Relaxed point defects in Al2CoRu (Fm-3m)

Each is one defect in a periodic cell, named by the atoms that it adds and removes. Nearby atoms may have rearranged, and its site needn't be the most stable one. Unless it was free, the lattice is the bulk crystal's, which may come from another functional.

One Co vacancy (Al44Co21Ru22, net moment 1.3 μB), relaxed in r2SCAN:
87
Lattice="-8.7428 5.8286 -2.9143 5.8334 -2.9094 -8.7477 -8.7477 -5.8334 -2.9094" pbc="T T T"
Al -7.287 -4.376 -13.107
Al -7.286 -1.45 -13.11
Al -10.187 -1.442 -13.101
Co -5.82 -5.837 -11.658
Ru -11.658 -2.914 -11.662
Co -8.75 -2.914 -11.663
Ru -5.821 -2.912 -11.663
Co -5.819 0.01 -11.659
Ru -8.732 0.011 -11.649
Al -4.385 -7.272 -10.187
Al -7.281 -4.366 -10.204
Al -4.378 -4.377 -10.195
Al -1.449 -4.376 -10.198
Al -13.12 -1.451 -10.202
Al -10.197 -1.452 -10.203
Al -7.283 -1.461 -10.203
Al -4.375 -1.45 -10.197
Al -1.449 -1.448 -10.197
Al -4.382 1.446 -10.189
Al -1.44 1.448 -10.191
Al -7.275 1.46 -10.194
Co -2.914 -5.835 -8.751
Ru -2.911 -2.915 -8.75
Ru 2.925 -2.912 -8.75
Co -2.909 0.008 -8.753
Co -5.816 2.916 -8.751
Ru -5.841 -5.821 -8.732
Co -11.661 -2.917 -8.744
Ru -8.747 -2.919 -8.744
Co -5.827 -2.913 -8.741
Co 0.007 -2.912 -8.742
Ru -11.659 -0.004 -8.739
Co -8.742 0 -8.742
Ru -5.837 -0.006 -8.735
Ru 0.014 -0.005 -8.736
Al -10.205 -4.37 -7.279
Al -7.289 -4.364 -7.275
Al -4.367 -4.375 -7.288
Al -1.461 -4.373 -7.284
Al -13.128 -1.458 -7.291
Al -10.198 -1.46 -7.283
Al -7.295 -1.461 -7.28
Al -4.362 -1.453 -7.291
Al -1.459 -1.454 -7.288
Al 1.47 -1.456 -7.281
Al -10.196 1.458 -7.287
Al -7.29 1.461 -7.284
Al -4.368 1.45 -7.296
Al -1.452 1.455 -7.293
Co -5.841 -5.831 -5.82
Ru -11.671 -2.909 -5.836
Co -8.748 -2.923 -5.818
Ru -5.82 -2.908 -5.836
Co -2.915 -2.914 -5.83
Ru 0.002 -2.91 -5.833
Ru -14.582 -0.002 -5.821
Co -11.664 -0.002 -5.829
Ru -8.746 0 -5.821
Co -5.83 -0.002 -5.831
Ru -2.911 0.005 -5.827
Co 0.004 0.003 -5.827
Co -8.743 2.921 -5.82
Ru -5.816 2.907 -5.84
Al -10.218 -4.362 -4.381
Al -7.275 -4.36 -4.382
Al -4.382 -4.375 -4.377
Al -10.209 -1.467 -4.374
Al -7.282 -1.465 -4.374
Al -4.374 -1.453 -4.369
Al -1.461 -1.462 -4.369
Al 1.463 -1.463 -4.37
Al -10.208 1.462 -4.373
Al -7.279 1.462 -4.376
Al -4.376 1.452 -4.367
Al -7.272 4.358 -4.384
Ru -8.747 -2.926 -2.912
Co -5.838 -2.924 -2.912
Ru -2.925 -2.925 -2.923
Co -8.745 -0.002 -2.912
Ru -5.836 -0.002 -2.908
Co -2.907 0 -2.908
Ru 0.001 0 -2.91
Ru -8.744 2.921 -2.912
Co -5.837 2.923 -2.913
Al -4.371 -1.464 -1.462
Al -1.47 -1.472 -1.471
Al -4.37 1.462 -1.464
